Relaxed structures: Fm-3m KBr(100) on P212121 Rb2S5(001)

2 cells of KBr(100) on 1 of Rb2S5(001), with [010] along [100]; the film is strained by +4.2% and +0.2% in the plane and −0.2% along its normal. The learned potential PET-MAD placed the film on the substrate, for up to three pairs of terminations. DFT then relaxed up to 6 Å on each side of the interface, with the rest of the substrate held and the rest of the film rigid, and the same atoms of each slab alone.

The interface (12 Br, 12 K, 12 Rb and 30 S atoms), relaxed in r2SCAN+rVV10:
66
Lattice="6.5602 0 0 0 6.8191 0 0 0 57.6" pbc="T T F"
S 6.136 2.663 7.076
Rb 2.837 5.051 7.633
S 2.946 1.645 7.651
S 4.925 1.186 7.873
S 6.139 4.337 8.348
S 0.661 3.999 10.052
Rb 0.779 0.574 10.215
Rb 4.062 2.841 10.735
S 3.905 6.255 10.938
S 2.83 5.952 12.659
S 1.687 2.273 13.111
S 6.284 1.705 13.205
Rb 6.059 5.131 13.334
S 2.916 0.791 13.905
S 3.644 4.201 15.813
Rb 0.501 1.721 16.384
S 0.276 5.114 16.513
S 4.873 5.682 16.607
S 3.73 2.542 17.059
S 2.676 2.857 18.783
Rb 2.497 6.267 18.978
Rb 5.777 3.961 19.486
S 5.956 0.553 19.681
S 0.45 0.868 21.405
S 1.593 4.546 21.857
S 3.556 5.114 21.951
Rb 3.781 1.688 22.08
S 0.364 6.028 22.651
S 6.196 2.618 24.559
Rb 2.779 5.098 25.13
S 3.004 1.705 25.259
S 4.967 1.137 25.353
S 6.11 4.277 25.805
S 0.61 3.962 27.536
Rb 0.772 0.569 27.748
Rb 4.067 2.846 28.251
S 3.927 6.251 28.375
S 2.863 5.954 30.105
S 1.662 2.28 30.576
S 6.249 1.793 30.834
Rb 6.117 5.22 30.828
S 2.927 0.817 31.337
K 0.029 2.34 34.096
Br 6.51 5.761 34.13
Br 3.314 2.611 34.27
K 3.223 5.953 34.28
Br 0.01 2.416 37.416
K 6.546 5.825 37.442
K 3.289 2.484 37.473
Br 3.266 5.899 37.474
Br 3.279 2.455 40.71
K 6.559 2.455 40.71
K 3.279 5.865 40.71
Br 6.559 5.865 40.71
K 3.279 2.455 43.975
Br 6.559 2.455 43.975
Br 3.279 5.865 43.975
K 6.559 5.865 43.975
K 0.011 2.463 47.249
Br 3.275 2.452 47.237
K 3.291 5.873 47.249
Br 6.555 5.861 47.237
Br 0 2.452 50.511
K 3.28 2.454 50.489
K 0 5.864 50.489
Br 3.28 5.862 50.511

The strained slab of Fm-3m KBr(100) alone (12 Br and 12 K atoms), relaxed in r2SCAN+rVV10:
24
Lattice="6.5602 0 0 0 6.8191 0 0 0 30.24" pbc="T T F"
Br 3.28 2.471 6.954
K 6.556 2.466 6.977
Br 0.01 5.874 6.955
K 3.294 5.881 6.985
Br 0.002 2.466 10.223
K 3.285 2.461 10.208
K 0.007 5.889 10.207
Br 3.287 5.871 10.228
K 0.001 2.461 13.486
Br 3.281 2.461 13.486
Br 0.001 5.87 13.486
K 3.281 5.87 13.486
Br 0.001 2.461 16.751
K 3.281 2.461 16.751
K 0.001 5.87 16.751
Br 3.281 5.87 16.751
K 0.013 2.469 20.025
Br 3.278 2.457 20.013
K 3.293 5.878 20.025
Br 6.558 5.867 20.013
Br 0.002 2.458 23.286
K 3.283 2.46 23.265
K 0.003 5.869 23.265
Br 3.282 5.867 23.286
